Relaxed structures from a DFT study of an O vacancy near the interface of amorphous ZrO2 on amorphous Al2O3

They can include metastable forms and reference structures, such as a clean host or a free molecule. Learned potentials proposed many of the starting structures, and made any amorphous part.

A periodic cell (Al52O157Zr40, charge -1, net moment 1 μB), relaxed in r2SCAN:
249
Lattice="11 0 0 0 11 0 0 0 23.5601" pbc="T T T"
O 0.707 4.504 0.129
Al 3.282 7.128 0.075
Zr 0.026 6.554 0.159
Zr 4.626 2.245 0.413
Zr 1.113 9.458 0.376
O 9.607 3.091 0.51
O 3.727 5.398 0.535
O 7.086 7.241 0.511
O 2.311 0.141 0.562
Zr 8.129 1.777 0.813
O 10.096 8.276 1.05
Zr 4.483 9.973 1.038
Zr 8.037 8.911 1.072
O 1.674 7.545 1.25
O 4.384 7.759 1.404
O 8.614 10.921 1.386
O 7.443 4.967 1.591
O 0.85 1.932 1.653
O 6.311 9.814 1.765
Zr 5.36 5.771 1.861
O 4.331 1.055 1.977
O 5.003 3.647 1.986
O 10.229 5.853 2.107
Zr 0.007 3.798 2.153
O 0.757 9.806 2.381
O 6.951 1.586 2.546
O 3.33 9.849 2.703
Zr 2.079 0.58 2.759
O 1.627 4.303 3.057
Zr 10.651 8.037 3.059
O 8.495 8.933 3.119
Zr 2.997 7.906 3.256
Zr 8.29 5.328 3.409
O 3.952 6.111 3.354
O 6.65 6.693 3.356
Zr 7.415 10.776 3.479
Zr 5.191 2.342 3.573
O 9.501 3.587 3.568
O 1.269 7.059 3.875
O 3.31 1.546 4.117
O 9.097 0.72 4.166
O 6.947 3.89 4.196
O 9.397 6.945 4.385
O 0.978 0.732 4.458
O 6.04 9.538 4.456
Zr 2.683 4.963 4.603
O 4.414 3.858 4.678
Zr 7.456 7.935 4.868
Zr 8.368 2.476 5.013
O 10.904 8.943 4.967
O 6.525 1.373 5.069
O 3.44 8.359 5.172
Zr 10.411 10.816 5.525
O 1.825 3.374 5.639
O 8.457 9.681 5.632
O 7.534 5.952 5.659
Zr 2.34 1.383 5.978
Zr 5.841 4.716 5.954
O 1.589 5.905 6.118
Zr 10.891 7.14 6.086
Zr 4.781 9.447 6.167
O 4.156 0.416 6.315
O 10.031 1.942 6.273
O 10.186 5.155 6.278
O 4.16 5.879 6.346
O 7.707 3.447 6.691
O 6.513 8.292 6.66
O 1.292 10.836 6.764
O 4.879 3.263 7.189
Zr 0.733 4.109 7.203
Zr 5.744 1.42 7.518
Zr 8.494 5.237 7.531
O 1.109 8.074 7.454
Zr 2.915 6.882 7.599
O 9.375 7.314 7.632
Zr 7.822 9.69 7.585
O 9.926 10.444 7.58
O 7.782 0.807 7.665
O 1.563 2.295 7.91
O 6.428 5.328 7.923
O 5.836 10.337 7.926
O 3.758 8.734 7.963
Zr 9.561 1.606 8.266
O 10.001 3.732 8.421
O 1.519 5.464 8.493
Zr 0.758 9.856 8.473
O 4.062 1.032 8.926
Zr 5.098 4.285 9.021
O 6.214 2.487 9.229
O 4.035 6.103 9.298
O 10.995 0.72 9.532
O 8.391 9.273 9.5
O 8.582 5.585 9.558
Zr 4.335 10.025 9.572
O 3.246 3.616 9.719
Zr 2.247 1.766 9.793
O 2.217 10.472 9.764
Zr 9.467 7.443 9.94
O 8.931 2.171 10.121
O 0.086 8.686 10.06
O 5.761 8.533 10.218
Zr 2.15 5.314 10.434
O 2.272 7.344 10.513
O 0.833 3.679 10.634
Zr 9.6 4.06 10.625
O 5.866 0.008 10.669
Zr 5.592 1.931 11.09
O 5.568 4.105 11.066
O 10.605 6.049 11.11
Zr 4.366 7.238 11.173
Zr 7.251 9.6 11.196
Zr 10.174 0.841 11.473
O 3.684 1.624 11.471
O 3.649 9.188 11.452
O 8.451 7.848 11.621
Zr 1.56 8.928 11.674
O 1.28 1.427 11.773
O 8.22 0.339 11.956
O 8.233 4.46 12.142
O 6.157 6.569 12.244
O 10.164 2.728 12.27
Al 6.516 4.848 12.291
O 10.931 10.118 12.323
Al 0.875 3.18 12.367
Al 2.724 1.227 12.929
O 6.456 2.127 12.924
Al 10.745 6.288 12.886
Al 7.53 7.357 13.142
O 1.006 7.526 13.095
O 0.639 4.781 13.223
O 6.952 9.113 13.189
O 2.097 10.485 13.445
Al 8.108 1.354 13.514
O 2.209 2.908 13.551
O 9.075 6.317 13.707
Al 2.824 6.593 13.736
O 4.242 0.652 13.831
O 9.808 0.757 13.883
O 6.619 4.619 14.056
Al 8.403 4.566 14.143
Al 0.306 10.69 14.076
O 3.518 8.235 14.257
Al 5.616 1.551 14.396
O 8.64 2.837 14.466
Al 3.569 10.039 14.468
O 7.02 0.489 14.724
O 4.414 5.887 14.698
Al 1.526 4.115 14.83
O 6.768 7.338 14.937
Al 6.855 9.716 14.855
O 0.848 1.209 15.097
Al 10.217 2.136 15.101
O 1.974 5.843 15.231
Al 4.901 7.56 15.226
Al 5.415 4.626 15.324
O 10.804 9.66 15.42
O 10.831 3.839 15.503
O 5.197 9.527 15.494
O 5.222 2.822 15.579
O 8.226 9.193 15.843
O 8.423 5.212 15.982
O 3.074 10.835 15.981
Al 8.197 7.321 16.094
Al 2.179 1.359 16.235
O 2.385 3.208 16.171
O 9.972 7.087 16.393
O 9.637 1.231 16.516
Al 9.331 10.427 16.548
Al 10.241 5.194 16.609
Al 0.055 8.456 16.685
O 4.313 7.369 16.892
Al 2.272 6.26 16.967
O 5.852 4.887 17.081
Al 4.36 10.318 17.188
Al 5.499 2.42 17.348
O 1.624 7.924 17.336
O 5.296 0.749 17.508
Al 7.641 4.662 17.515
O 0.72 5.509 17.532
O 7.246 2.853 17.554
O 7.352 7.166 17.686
Al 8.508 1.659 17.761
O 10.342 9.689 17.829
O 8.025 10.98 17.822
O 2.462 1.56 17.946
Al 2.513 3.403 17.962
Al 5.613 7.635 18.024
O 9.581 4.376 18.116
O 3.183 5.186 18.077
O 5.539 9.355 18.229
O 2.975 10.075 18.394
O 4.387 3.171 18.601
Al 4.889 4.987 18.642
Al 2.138 8.655 18.869
Al 6.896 10.238 18.907
O 1.146 3.55 19.142
Al 0.136 5.056 19.21
O 9.13 2.058 19.333
O 7.609 5.118 19.257
Al 2.668 0.507 19.445
O 5.308 6.584 19.377
Al 10.684 10.37 19.427
Al 8.008 6.955 19.458
O 0.839 0.632 19.74
O 9.739 6.849 19.655
O 7.666 8.839 19.707
Al 8.804 3.84 19.779
O 0.688 8.986 19.844
O 1.124 6.238 20.16
O 3.051 7.915 20.156
O 6.691 0.421 20.283
Al 0.972 2.305 20.387
O 2.724 1.993 20.483
O 5.334 4.43 20.458
Al 3.959 3.205 20.571
Al 0.01 7.55 20.598
O 9.438 10.779 20.578
Al 8.252 1.276 20.718
O 10.241 4.247 20.742
O 3.734 10.631 20.759
Al 2.691 6.306 20.996
O 7.819 3.042 21.053
Al 5.707 6.077 21.185
O 7.263 6.945 21.182
O 2.968 4.521 21.332
Al 5.26 0.281 21.442
Al 7.237 8.683 21.411
Al 3.952 8.875 21.38
O 5.047 2.217 21.589
O 5.651 9.356 21.696
Al 6.358 3.46 21.843
O 4.311 6.948 21.938
O 0.417 2.403 22.092
O 0.049 8.064 22.3
Al 9.502 10.619 22.332
O 8.443 1.006 22.484
Al 10.321 3.849 22.548
O 6.356 5.066 22.608
O 1.938 6.346 22.646
O 8.385 9.28 22.6
O 9.393 5.499 22.942
O 3.101 8.921 23.034
Al 2.47 4.54 23.102
O 0.046 10.951 23.066
O 5.097 0.344 23.221
O 2.741 2.767 23.424
Al 1.25 1.522 23.48
O 6.571 2.694 23.493
Al 7.731 5.699 23.524

A periodic cell (Al52O157Zr40, charge +1, net moment 1 μB), relaxed in r2SCAN:
249
Lattice="11 0 0 0 11 0 0 0 23.5601" pbc="T T T"
O 0.682 4.506 0.131
Zr -0.001 6.556 0.15
Al 3.263 7.131 0.079
Zr 4.6 2.244 0.408
Zr 1.089 9.462 0.367
O 9.587 3.088 0.51
O 3.706 5.404 0.546
O 7.048 7.24 0.516
O 2.292 0.142 0.571
Zr 8.105 1.781 0.81
O 10.065 8.282 1.039
Zr 4.457 9.977 1.046
Zr 8.009 8.907 1.057
O 1.629 7.551 1.279
O 4.349 7.764 1.422
O 8.572 10.925 1.414
O 7.422 4.972 1.579
O 0.831 1.931 1.656
O 6.286 9.809 1.77
Zr 5.338 5.778 1.86
O 4.315 1.061 1.983
O 4.984 3.654 1.994
Zr 10.988 3.792 2.141
O 10.197 5.853 2.108
O 0.736 9.819 2.381
O 6.949 1.599 2.59
O 3.316 9.853 2.734
Zr 2.069 0.585 2.756
Zr 10.636 8.052 3.036
O 1.61 4.292 3.065
O 8.481 8.928 3.115
Zr 2.971 7.911 3.269
Zr 8.29 5.335 3.372
O 3.932 6.122 3.371
O 6.639 6.686 3.376
Zr 7.416 10.766 3.453
Zr 5.182 2.362 3.57
O 9.489 3.59 3.565
O 1.239 7.065 3.912
O 3.312 1.554 4.128
O 9.075 0.727 4.184
O 6.946 3.909 4.202
O 9.385 6.952 4.388
O 0.979 0.754 4.469
O 6.034 9.551 4.465
Zr 2.663 4.958 4.587
O 4.41 3.881 4.686
Zr 7.449 7.931 4.867
O 10.894 8.966 4.947
Zr 8.357 2.494 5.012
O 6.497 1.422 5.157
O 3.438 8.325 5.219
Zr 10.411 10.832 5.504
O 8.457 9.677 5.646
O 1.82 3.389 5.672
O 7.521 5.973 5.707
Zr 2.357 1.405 5.967
Zr 5.846 4.716 5.957
Zr 10.891 7.153 6.041
O 1.581 5.908 6.123
Zr 4.788 9.449 6.157
O 10.026 1.956 6.276
O 10.182 5.187 6.315
O 4.169 0.42 6.352
O 4.161 5.853 6.433
O 7.687 3.467 6.707
O 6.507 8.306 6.672
O 1.349 10.831 6.761
O 4.879 3.241 7.18
Zr 0.735 4.133 7.229
Zr 5.802 1.427 7.446
O 1.088 8.094 7.43
Zr 8.476 5.26 7.541
Zr 2.875 6.903 7.557
Zr 7.859 9.661 7.587
O 9.971 10.449 7.561
O 7.819 0.791 7.69
O 9.349 7.373 7.652
O 1.535 2.289 7.929
O 6.408 5.339 7.976
O 3.745 8.74 7.98
O 5.86 10.349 7.957
Zr 9.596 1.599 8.256
O 9.99 3.74 8.426
Zr 0.804 9.892 8.436
O 1.528 5.505 8.53
O 4.118 1.055 8.996
Zr 5.069 4.251 8.995
O 6.234 2.506 9.223
O 3.977 6.181 9.433
O 0.006 0.689 9.549
O 8.512 9.332 9.528
Zr 4.355 10.034 9.521
O 8.623 5.632 9.576
O 3.205 3.671 9.674
Zr 2.248 1.784 9.795
O 2.248 10.511 9.789
Zr 9.533 7.459 9.901
O 8.977 2.167 10.137
O 0.281 8.59 10.07
O 5.889 8.516 10.161
Zr 2.089 5.303 10.503
O 0.826 3.643 10.603
Zr 9.612 4.063 10.608
O 5.772 10.92 10.849
Zr 5.574 1.902 11.046
O 5.53 4.153 11.055
O 10.717 6.041 11.073
Zr 4.71 7.172 11.059
O 3.549 8.842 11.191
Zr 7.357 9.653 11.205
Zr 10.183 0.904 11.476
O 3.665 1.722 11.483
O 8.548 7.873 11.61
Zr 1.507 9.002 11.69
O 1.278 1.426 11.79
O 8.217 0.387 11.938
O 8.267 4.441 12.13
O 3.188 6.111 12.098
O 6.295 6.538 12.213
O 10.194 2.778 12.297
Al 6.557 4.772 12.289
O 10.916 10.118 12.32
Al 0.908 3.181 12.365
Al 2.734 1.251 12.934
O 6.441 2.171 12.886
Al 10.794 6.272 12.853
O 1.103 7.498 13.04
Al 7.638 7.357 13.133
O 0.779 4.821 13.159
O 7.02 9.102 13.162
O 2.118 10.465 13.388
Al 8.094 1.388 13.505
O 2.228 2.912 13.563
O 9.151 6.295 13.674
O 4.238 0.654 13.81
Al 2.767 6.63 13.79
O 9.807 0.777 13.851
O 6.639 4.638 14.052
O 3.57 8.229 14.095
Al 0.298 10.71 14.082
Al 8.424 4.573 14.166
Al 5.603 1.58 14.366
Al 3.594 10.036 14.445
O 8.627 2.841 14.467
O 4.399 5.9 14.575
O 7.004 0.506 14.677
Al 1.54 4.106 14.839
Al 6.862 9.737 14.82
O 6.802 7.32 14.893
O 0.85 1.211 15.073
Al 10.21 2.147 15.085
O 1.974 5.852 15.236
Al 4.934 7.566 15.152
Al 5.398 4.652 15.287
O 10.818 3.874 15.435
O 5.194 9.507 15.408
O 10.806 9.655 15.398
O 5.191 2.856 15.53
O 8.215 9.209 15.824
O 8.424 5.226 15.965
O 3.043 10.796 15.952
Al 8.189 7.345 16.104
Al 2.173 1.343 16.234
O 2.366 3.2 16.175
O 9.964 7.104 16.381
O 9.625 1.241 16.497
Al 10.226 5.207 16.602
Al 9.31 10.439 16.551
Al 0.047 8.471 16.689
O 4.324 7.366 16.809
O 5.832 4.908 17.043
Al 2.249 6.263 16.987
Al 4.324 10.329 17.187
Al 5.475 2.438 17.303
O 1.619 7.932 17.333
O 5.266 0.766 17.4
O 7.223 2.862 17.506
Al 7.623 4.664 17.491
O 0.702 5.511 17.522
Al 8.483 1.671 17.741
O 7.335 7.176 17.671
O 10.333 9.708 17.816
O 8.002 10.989 17.804
O 2.454 1.547 17.939
Al 2.51 3.394 17.968
Al 5.59 7.639 17.988
O 9.56 4.375 18.095
O 3.173 5.19 18.068
O 5.526 9.367 18.185
O 2.957 10.08 18.395
O 4.379 3.173 18.575
Al 4.883 4.989 18.629
Al 2.114 8.664 18.878
Al 6.887 10.231 18.899
O 1.131 3.552 19.129
Al 0.116 5.055 19.207
O 7.58 5.115 19.232
O 9.087 2.066 19.318
O 5.287 6.598 19.351
Al 10.663 10.383 19.425
Al 2.646 0.51 19.454
Al 7.98 6.952 19.451
O 9.714 6.842 19.643
O 0.82 0.641 19.742
O 7.644 8.835 19.698
Al 8.778 3.843 19.77
O 0.656 8.989 19.836
O 1.101 6.241 20.156
O 3.026 7.92 20.16
O 6.661 0.425 20.265
Al 0.953 2.317 20.385
O 5.309 4.439 20.444
O 2.708 2.007 20.471
Al 3.94 3.217 20.576
Al 10.98 7.55 20.59
O 9.409 10.788 20.567
Al 8.221 1.283 20.712
O 10.223 4.241 20.729
O 3.706 10.635 20.764
Al 2.663 6.312 21.001
O 7.802 3.051 21.059
Al 5.677 6.083 21.176
O 7.238 6.943 21.178
O 2.946 4.529 21.34
Al 5.238 0.281 21.441
Al 7.212 8.683 21.404
Al 3.928 8.877 21.385
O 5.027 2.224 21.595
O 5.629 9.361 21.69
Al 6.339 3.463 21.846
O 4.287 6.954 21.939
O 0.397 2.407 22.091
O 0.026 8.066 22.294
Al 9.482 10.622 22.319
O 8.412 1.002 22.486
Al 10.296 3.849 22.54
O 6.321 5.07 22.603
O 8.362 9.282 22.595
O 1.915 6.354 22.656
O 9.368 5.499 22.935
O 3.076 8.922 23.044
Al 2.448 4.544 23.108
O 0.021 10.956 23.067
O 5.072 0.344 23.223
O 2.717 2.77 23.429
Al 1.228 1.524 23.479
O 6.548 2.7 23.505
Al 7.701 5.706 23.505

A periodic cell (Al52O157Zr40, charge +2), relaxed in r2SCAN:
249
Lattice="11 0 0 0 11 0 0 0 23.5601" pbc="T T T"
Al 3.316 7.086 0.089
O 0.701 4.474 0.178
Zr 0.018 6.521 0.192
Zr 4.61 2.195 0.394
Zr 1.095 9.424 0.361
O 9.586 3.078 0.542
O 7.074 7.226 0.512
O 2.301 0.107 0.554
O 3.737 5.357 0.564
Zr 8.12 1.756 0.796
O 10.11 8.251 1.068
Zr 8.057 8.872 1.051
Zr 4.516 9.937 1.068
O 1.649 7.522 1.387
O 8.617 10.895 1.401
O 4.381 7.697 1.452
O 0.85 1.899 1.65
O 7.443 4.964 1.58
O 6.338 9.768 1.762
Zr 5.374 5.717 1.888
O 4.356 0.991 1.962
O 5.012 3.596 1.993
O 10.252 5.828 2.142
Zr 0.044 3.746 2.18
O 0.759 9.815 2.377
O 6.989 1.552 2.571
Zr 2.093 0.518 2.707
O 3.354 9.777 2.761
Zr 10.717 8.009 3.066
O 8.547 8.888 3.112
O 1.603 4.175 3.25
Zr 3.026 7.826 3.257
Zr 8.345 5.33 3.366
O 3.964 6.05 3.419
O 6.673 6.675 3.389
Zr 5.256 2.3 3.54
Zr 7.548 10.751 3.452
O 9.534 3.593 3.575
O 1.342 7.015 4.018
O 9.191 0.757 4.113
O 3.391 1.437 4.08
O 6.991 3.881 4.149
O 1.039 0.758 4.422
O 9.459 6.939 4.406
O 6.097 9.552 4.415
O 4.436 3.773 4.67
Zr 2.717 4.884 4.72
Zr 7.52 7.932 4.859
Zr 8.468 2.478 5.017
O 10.963 8.934 4.959
O 6.626 1.379 5.162
O 3.562 8.323 5.368
Zr 10.496 10.83 5.47
O 8.498 9.76 5.576
O 7.6 5.96 5.66
Zr 5.918 4.698 5.849
Zr 2.467 1.381 5.859
O 1.968 3.332 5.979
Zr 10.946 7.119 6.106
Zr 4.979 9.652 6.135
O 10.063 1.924 6.263
O 10.241 5.123 6.302
O 4.24 5.839 6.267
O 1.68 5.869 6.304
O 4.284 0.567 6.412
O 7.63 3.453 6.669
O 6.603 8.39 6.668
O 1.419 10.909 6.759
O 4.987 3.301 7.119
Zr 3.124 7.252 7.147
Zr 6.065 1.614 7.445
Zr 0.701 4.157 7.414
O 1.238 8.152 7.394
Zr 8.498 5.266 7.507
O 10.096 10.388 7.493
O 9.452 7.385 7.57
Zr 7.996 9.73 7.565
O 7.998 0.833 7.758
O 6.399 5.446 7.897
O 3.893 8.961 7.935
O 5.988 10.496 7.912
Zr 9.859 1.534 8.321
O 0.985 2.261 8.344
O 9.809 3.754 8.426
Zr 0.943 9.924 8.464
O 0.757 5.723 8.741
O 2.983 3.994 8.907
Zr 5.046 4.389 8.861
O 4.396 1.407 9.085
O 6.445 2.824 9.216
O 3.818 6.429 9.305
O 8.616 5.766 9.503
O 8.594 9.213 9.482
Zr 4.45 10.248 9.476
O 2.422 10.874 9.497
O 10.814 0.226 9.701
Zr 2.45 2.008 9.801
Zr 9.696 7.414 9.884
O 9.117 2.072 10.143
Zr 2.041 5.485 10.181
O 0.609 8.423 10.173
O 5.859 8.633 10.155
Zr 9.362 4.076 10.576
O 5.936 0.04 10.752
Zr 5.688 2.018 10.937
O 1.621 3.712 10.857
O 5.123 4.277 11.004
Zr 4.606 7.35 10.992
O 3.47 9.051 11.088
O 10.659 5.85 11.162
Zr 7.458 9.655 11.156
Zr 10.265 0.937 11.512
O 3.762 1.834 11.502
O 8.619 7.821 11.587
O 7.816 4.236 11.708
O 1.332 1.431 11.754
O 2.866 6.491 11.903
O 8.283 0.354 11.958
Zr 1.506 8.906 11.971
O 10.334 3.012 12.117
O 6.173 6.587 12.143
Al 6.268 4.812 12.227
Al 1.045 3.266 12.427
O 10.936 10.077 12.392
Al 2.779 1.254 12.905
O 6.422 2.141 12.858
Al 10.726 6.122 12.914
Al 7.598 7.302 13.042
O 7.055 9.066 13.084
O 0.878 7.454 13.248
O 0.905 4.851 13.328
Al 8.079 1.381 13.47
O 2.087 10.5 13.471
O 9.015 6.048 13.558
O 2.228 2.821 13.691
O 4.246 0.592 13.771
O 9.889 0.911 13.774
Al 2.574 6.57 13.776
O 6.526 4.605 13.989
O 3.407 8.203 14.039
Al 0.286 10.746 14.142
Al 5.589 1.543 14.317
Al 8.26 4.562 14.319
O 8.621 2.865 14.386
O 4.308 5.847 14.411
Al 3.589 10.021 14.467
O 7.007 0.478 14.642
Al 6.842 9.701 14.732
O 6.785 7.248 14.815
Al 1.536 4.089 14.948
Al 4.855 7.527 15.044
Al 10.194 2.168 15.122
O 0.791 1.186 15.226
O 5.179 9.401 15.233
Al 5.275 4.612 15.252
O 1.979 5.831 15.344
O 10.717 9.664 15.403
O 5.156 2.798 15.513
O 10.798 3.859 15.52
O 8.14 9.184 15.812
O 8.353 5.197 16.007
O 3.087 10.816 15.986
Al 8.117 7.346 16.086
Al 2.166 1.343 16.288
O 2.379 3.195 16.256
O 9.904 7.085 16.328
O 9.485 1.223 16.44
Al 9.233 10.414 16.555
Al 10.188 5.205 16.652
O 4.293 7.285 16.723
Al 10.993 8.459 16.678
O 5.735 4.864 17.02
Al 2.214 6.272 17.054
Al 5.425 2.439 17.312
Al 4.225 10.392 17.322
O 1.571 7.948 17.355
O 5.258 0.76 17.518
O 7.17 2.861 17.51
Al 7.533 4.666 17.518
O 0.641 5.552 17.586
O 7.277 7.131 17.646
Al 8.405 1.644 17.739
O 10.274 9.689 17.816
O 7.943 10.958 17.806
Al 5.527 7.6 17.931
O 2.446 1.524 17.996
Al 2.485 3.38 18.04
O 9.511 4.381 18.129
O 5.444 9.33 18.139
O 3.112 5.199 18.159
O 2.866 10.076 18.459
O 4.337 3.168 18.602
Al 4.829 4.978 18.658
Al 2.035 8.648 18.924
Al 6.799 10.216 18.877
O 1.077 3.544 19.147
Al 0.061 5.051 19.25
O 9.05 2.034 19.299
O 7.514 5.099 19.251
O 5.257 6.595 19.334
Al 7.923 6.942 19.448
Al 10.607 10.372 19.42
Al 2.577 0.503 19.527
O 9.658 6.828 19.671
O 7.568 8.816 19.666
O 0.755 0.637 19.77
Al 8.734 3.813 19.769
O 0.58 8.974 19.866
O 1.035 6.218 20.232
O 2.968 7.901 20.192
O 6.617 0.392 20.267
Al 0.885 2.32 20.409
O 2.648 2.007 20.515
O 5.258 4.434 20.467
Al 3.897 3.203 20.614
Al 10.918 7.535 20.634
O 9.356 10.757 20.561
Al 8.183 1.249 20.699
O 10.175 4.188 20.753
O 3.661 10.618 20.802
O 7.741 3.007 21.025
Al 2.618 6.29 21.034
Al 5.665 6.07 21.18
O 7.215 6.94 21.18
Al 5.214 0.25 21.445
O 2.902 4.513 21.369
Al 7.195 8.682 21.392
Al 3.901 8.85 21.405
O 4.992 2.205 21.614
O 5.602 9.334 21.682
Al 6.314 3.446 21.85
O 4.273 6.928 21.945
O 0.378 2.393 22.124
O 0.047 8.045 22.335
Al 9.48 10.609 22.314
O 8.418 0.995 22.475
Al 10.293 3.828 22.575
O 6.335 5.054 22.598
O 8.366 9.259 22.581
O 1.926 6.337 22.72
O 9.393 5.488 22.957
Al 2.457 4.511 23.141
O 3.09 8.874 23.086
O 0.033 10.921 23.052
O 5.096 0.301 23.224
O 2.724 2.737 23.442
Al 1.233 1.492 23.472
O 6.551 2.678 23.499
Al 7.712 5.692 23.499

A periodic cell (Al52O157Zr40), relaxed in r2SCAN:
249
Lattice="11 0 0 0 11 0 0 0 23.5601" pbc="T T T"
O 0.696 4.5 0.133
Al 3.275 7.125 0.079
Zr 0.014 6.55 0.156
Zr 4.616 2.243 0.417
Zr 1.103 9.454 0.379
O 9.599 3.085 0.512
O 3.719 5.398 0.546
O 7.07 7.235 0.521
O 2.302 0.137 0.574
Zr 8.118 1.776 0.817
O 10.086 8.276 1.05
Zr 4.471 9.973 1.044
Zr 8.026 8.902 1.067
O 1.656 7.54 1.27
O 4.368 7.76 1.417
O 8.589 10.922 1.417
O 7.433 4.966 1.592
O 0.84 1.929 1.659
O 6.301 9.805 1.767
Zr 5.347 5.776 1.87
O 4.329 1.058 1.988
O 4.995 3.654 1.999
O 10.213 5.852 2.113
Zr 10.994 3.792 2.151
O 0.756 9.796 2.393
O 6.951 1.598 2.583
O 3.329 9.854 2.723
Zr 2.076 0.583 2.763
O 1.616 4.302 3.061
Zr 10.641 8.035 3.056
O 8.492 8.926 3.12
Zr 2.975 7.912 3.261
Zr 8.286 5.33 3.397
O 3.937 6.124 3.371
O 6.645 6.689 3.375
Zr 7.417 10.769 3.459
Zr 5.179 2.364 3.583
O 9.49 3.585 3.569
O 1.253 7.044 3.909
O 3.294 1.579 4.117
O 9.076 0.722 4.193
O 6.942 3.909 4.214
O 9.388 6.945 4.397
O 0.977 0.736 4.468
O 6.042 9.55 4.463
Zr 2.657 4.974 4.597
O 4.403 3.889 4.697
Zr 7.453 7.933 4.878
Zr 8.355 2.488 5.021
O 10.904 8.95 4.967
O 6.491 1.419 5.135
O 3.429 8.354 5.19
Zr 10.409 10.822 5.524
O 1.8 3.389 5.646
O 8.463 9.668 5.645
O 7.517 5.97 5.708
Zr 2.34 1.401 5.978
Zr 5.832 4.726 5.981
Zr 10.894 7.146 6.076
O 1.593 5.908 6.157
Zr 4.778 9.452 6.154
O 4.154 0.417 6.293
O 10.031 1.96 6.28
O 10.184 5.167 6.294
O 4.165 5.896 6.424
O 7.69 3.453 6.711
O 6.504 8.308 6.671
O 1.304 10.851 6.777
O 4.846 3.264 7.203
Zr 0.731 4.124 7.214
Zr 5.759 1.435 7.456
Zr 8.482 5.246 7.545
O 1.11 8.082 7.458
Zr 2.907 6.903 7.622
O 9.38 7.325 7.648
Zr 7.819 9.699 7.585
O 9.932 10.455 7.58
O 7.79 0.813 7.66
O 1.559 2.322 7.919
O 5.828 10.364 7.923
O 6.414 5.304 7.977
O 3.764 8.737 7.99
Zr 9.564 1.615 8.262
O 9.995 3.743 8.428
O 1.552 5.476 8.545
Zr 0.757 9.871 8.466
O 4.012 1.039 8.882
Zr 5.075 4.248 9.044
O 6.186 2.461 9.23
O 4.065 6.099 9.434
O 0 0.733 9.536
O 8.414 9.292 9.501
Zr 4.327 10.082 9.544
O 8.593 5.602 9.574
Zr 2.243 1.779 9.789
O 3.194 3.659 9.798
O 2.209 10.463 9.793
Zr 9.485 7.457 9.917
O 8.931 2.173 10.132
O 0.105 8.694 10.063
O 5.799 8.525 10.191
Zr 2.046 5.323 10.495
O 2.302 7.355 10.524
O 0.791 3.672 10.622
Zr 9.584 4.057 10.627
O 5.871 10.99 10.661
Zr 5.631 1.916 11.12
O 5.572 4.074 11.085
O 10.675 6.05 11.078
Zr 4.444 7.318 11.092
Zr 7.296 9.625 11.201
O 3.681 9.189 11.443
Zr 10.178 0.86 11.479
O 3.712 1.591 11.452
O 8.481 7.856 11.61
Zr 1.561 8.973 11.65
O 1.292 1.432 11.767
O 8.216 0.358 11.955
O 8.232 4.463 12.137
O 6.174 6.586 12.211
O 10.173 2.74 12.292
Al 6.512 4.858 12.291
O 10.928 10.122 12.317
Al 0.886 3.164 12.367
Al 2.747 1.22 12.917
Al 10.783 6.295 12.864
O 6.468 2.121 12.954
O 1.08 7.511 13.048
Al 7.56 7.357 13.126
O 0.732 4.804 13.158
O 6.981 9.114 13.177
O 2.109 10.47 13.415
Al 8.11 1.353 13.537
O 2.23 2.896 13.542
O 9.118 6.307 13.681
Al 2.84 6.547 13.729
O 4.25 0.64 13.829
O 9.813 0.756 13.876
O 6.632 4.633 14.051
Al 8.414 4.564 14.143
O 3.568 8.2 14.149
Al 0.312 10.689 14.076
Al 5.62 1.534 14.418
Al 3.585 10.015 14.441
O 8.642 2.835 14.475
O 7.028 0.473 14.734
O 4.423 5.869 14.658
Al 1.556 4.099 14.827
O 6.79 7.332 14.911
Al 6.863 9.7 14.851
O 0.856 1.203 15.083
Al 10.226 2.136 15.095
O 1.99 5.832 15.223
Al 4.921 7.545 15.187
Al 5.425 4.618 15.317
O 10.812 9.651 15.409
O 10.841 3.855 15.45
O 5.193 9.501 15.456
O 5.223 2.824 15.572
O 8.232 9.185 15.842
O 8.431 5.214 15.969
O 3.06 10.792 15.959
Al 8.205 7.318 16.095
Al 2.186 1.333 16.23
O 2.389 3.187 16.166
O 9.981 7.084 16.384
O 9.645 1.231 16.512
Al 9.331 10.425 16.549
Al 10.248 5.193 16.596
Al 0.061 8.455 16.685
O 4.318 7.357 16.852
Al 2.279 6.252 16.966
O 5.857 4.889 17.07
Al 4.348 10.303 17.179
Al 5.5 2.413 17.341
O 1.63 7.916 17.334
O 5.287 0.74 17.45
O 7.245 2.848 17.541
Al 7.647 4.656 17.506
O 0.726 5.497 17.52
O 7.352 7.159 17.677
Al 8.51 1.658 17.757
O 10.347 9.689 17.823
O 8.025 10.978 17.817
O 2.467 1.542 17.938
Al 2.52 3.387 17.958
Al 5.608 7.624 18.004
O 9.581 4.368 18.1
O 3.189 5.173 18.066
O 5.541 9.348 18.205
O 2.975 10.066 18.394
O 4.393 3.159 18.595
Al 4.895 4.977 18.637
Al 2.133 8.649 18.872
Al 6.897 10.228 18.901
O 1.148 3.54 19.133
Al 0.139 5.047 19.202
O 7.607 5.11 19.249
O 9.121 2.056 19.333
Al 2.665 0.499 19.447
O 5.303 6.582 19.365
Al 10.681 10.367 19.427
Al 8.001 6.948 19.455
O 9.733 6.842 19.649
O 0.837 0.628 19.74
O 7.66 8.832 19.704
Al 8.801 3.835 19.778
O 0.681 8.979 19.843
O 1.12 6.232 20.156
O 3.045 7.91 20.16
O 6.682 0.417 20.275
Al 0.969 2.302 20.386
O 2.723 1.991 20.478
O 5.329 4.427 20.454
Al 3.955 3.203 20.574
Al 0.002 7.542 20.594
O 9.432 10.777 20.576
Al 8.243 1.273 20.719
O 10.242 4.24 20.736
O 3.727 10.626 20.762
Al 2.683 6.302 21
O 7.819 3.041 21.063
Al 5.697 6.075 21.182
O 7.255 6.94 21.182
O 2.963 4.518 21.341
Al 5.254 0.277 21.444
Al 7.229 8.679 21.408
Al 3.945 8.871 21.384
O 5.043 2.215 21.595
O 5.645 9.354 21.7
Al 6.354 3.457 21.846
O 4.304 6.945 21.943
O 0.411 2.398 22.093
O 0.04 8.058 22.299
Al 9.497 10.613 22.326
O 8.43 0.996 22.491
Al 10.313 3.844 22.544
O 6.344 5.063 22.608
O 8.378 9.276 22.602
O 1.929 6.344 22.653
O 9.383 5.493 22.943
O 3.09 8.917 23.042
Al 2.463 4.537 23.109
O 0.034 10.947 23.076
O 5.084 0.342 23.226
O 2.732 2.764 23.433
Al 1.242 1.519 23.484
O 6.562 2.694 23.505
Al 7.718 5.697 23.52
